Relaxed structures: I41/amd Sn(101) on P-6m2 TaN(11-20)

3 cells of Sn(101) on 4 of TaN(11-20), with [010] along [0001]; the film is strained by +1.8% and −1.3% in the plane and +0.0% along its normal. The learned potential PET-MAD placed the film on the substrate, for up to three pairs of terminations. DFT then relaxed up to 6 Å on each side of the interface, with the rest of the substrate held and the rest of the film rigid, and the same atoms of each slab alone.

The interface (N32Sn30Ta32), relaxed in r2SCAN+rVV10:
94
Lattice="-5.7615 0 0 -2.8808 -10.1516 0 0 0 38.4" pbc="T T F"
N -7.197 -9.217 7.323
N -4.316 -9.217 7.323
Ta -5.757 -7.741 7.279
Ta -2.876 -7.741 7.279
N -4.316 -4.141 7.323
N -1.435 -4.141 7.323
Ta -5.757 -2.665 7.279
Ta -2.876 -2.665 7.279
Ta -8.637 -10.143 8.604
Ta -5.756 -10.143 8.604
N -7.2 -6.77 8.627
N -4.32 -6.77 8.627
Ta -5.756 -5.068 8.604
Ta -2.876 -5.068 8.604
N -4.32 -1.694 8.627
N -1.439 -1.694 8.627
N -7.202 -9.308 10.137
N -4.322 -9.308 10.137
Ta -5.759 -7.615 10.12
Ta -2.878 -7.615 10.12
N -4.322 -4.232 10.137
N -1.441 -4.232 10.137
Ta -5.759 -2.539 10.12
Ta -2.878 -2.539 10.12
N -7.203 -6.757 11.577
N -4.322 -6.757 11.577
Ta -5.76 -5.075 11.572
Ta -2.879 -5.075 11.572
N -4.322 -1.681 11.577
N -1.441 -1.681 11.577
Ta -5.76 0 11.572
Ta -2.879 0 11.572
N -7.201 -9.302 13.043
N -4.32 -9.3 13.041
Ta -5.761 -7.611 13.049
Ta -2.881 -7.611 13.049
N -4.319 -4.223 13.042
N -1.44 -4.225 13.041
Ta -5.761 -2.534 13.053
Ta -2.879 -2.534 13.053
Ta -5.76 -10.145 14.509
Ta -2.88 -10.146 14.509
N -7.201 -6.774 14.49
N -4.321 -6.772 14.5
Ta -5.76 -5.069 14.505
Ta -2.88 -5.069 14.505
N -4.32 -1.696 14.505
N -1.439 -1.694 14.507
N -7.2 -9.295 16.007
N -4.322 -9.307 15.981
Ta -5.77 -7.607 15.998
Ta -2.873 -7.61 16
N -4.319 -4.212 16.002
N -1.439 -4.223 15.97
Ta -5.746 -2.521 16.018
Ta -2.89 -2.522 16.018
N -7.207 -6.662 17.231
N -4.32 -6.664 17.249
N -4.319 -1.582 17.28
N -1.436 -1.597 17.272
Ta -5.781 -5.142 17.411
Ta -2.863 -5.141 17.409
Ta -5.757 -0.063 17.425
Ta -2.88 -0.06 17.424
Sn -4.291 -7.972 18.995
Sn -1.451 -3.15 18.961
Sn -7.143 -6.436 19.846
Sn -4.338 -4.196 19.846
Sn -7.203 -9.466 19.882
Sn -1.466 -0.616 20.328
Sn -4.352 -1.897 21.925
Sn -4.335 -8.319 22.202
Sn -1.478 -4.909 22.31
Sn -4.357 -5.422 22.794
Sn -7.215 -8.927 22.905
Sn -1.472 -2.074 22.962
Sn -4.305 -9.936 24.916
Sn -7.186 -6.552 24.916
Sn -4.305 -3.169 24.916
Sn -4.305 -7.001 25.705
Sn -1.424 -3.617 25.705
Sn -4.305 -0.233 25.705
Sn -7.192 -8.1 27.727
Sn -4.311 -4.716 27.727
Sn -1.43 -1.332 27.727
Sn -4.309 -8.543 28.511
Sn -7.189 -5.159 28.511
Sn -4.309 -1.775 28.511
Sn -7.194 -9.54 30.452
Sn -4.314 -6.156 30.452
Sn -1.433 -2.772 30.452
Sn -4.315 -10.055 31.166
Sn -7.195 -6.671 31.166
Sn -4.315 -3.287 31.166

The strained slab of I41/amd Sn(101) alone (Sn30), relaxed in r2SCAN+rVV10:
30
Lattice="-5.7615 0 0 -2.8808 -10.1516 0 0 0 25.6" pbc="T T F"
Sn -4.382 -6.935 7.064
Sn -1.501 -3.544 7.078
Sn -4.381 -0.152 7.087
Sn -7.27 -7.412 7.565
Sn -4.39 -4.045 7.565
Sn -1.509 -0.652 7.559
Sn -4.37 -8.646 9.623
Sn -7.251 -5.259 9.631
Sn -4.37 -1.885 9.626
Sn -7.255 -9.015 10.282
Sn -4.373 -5.63 10.281
Sn -1.492 -2.242 10.281
Sn -4.328 -10.147 12.41
Sn -7.209 -6.763 12.41
Sn -4.328 -3.379 12.41
Sn -4.328 -7.211 13.199
Sn -1.447 -3.827 13.199
Sn -4.328 -0.444 13.199
Sn -7.215 -8.31 15.221
Sn -4.334 -4.926 15.221
Sn -1.454 -1.542 15.221
Sn -4.332 -8.753 16.005
Sn -7.213 -5.369 16.005
Sn -4.332 -1.985 16.005
Sn -7.218 -9.75 17.947
Sn -4.337 -6.366 17.947
Sn -1.456 -2.983 17.947
Sn -7.218 -6.881 18.66
Sn -4.338 -3.497 18.66
Sn -1.457 -0.113 18.66
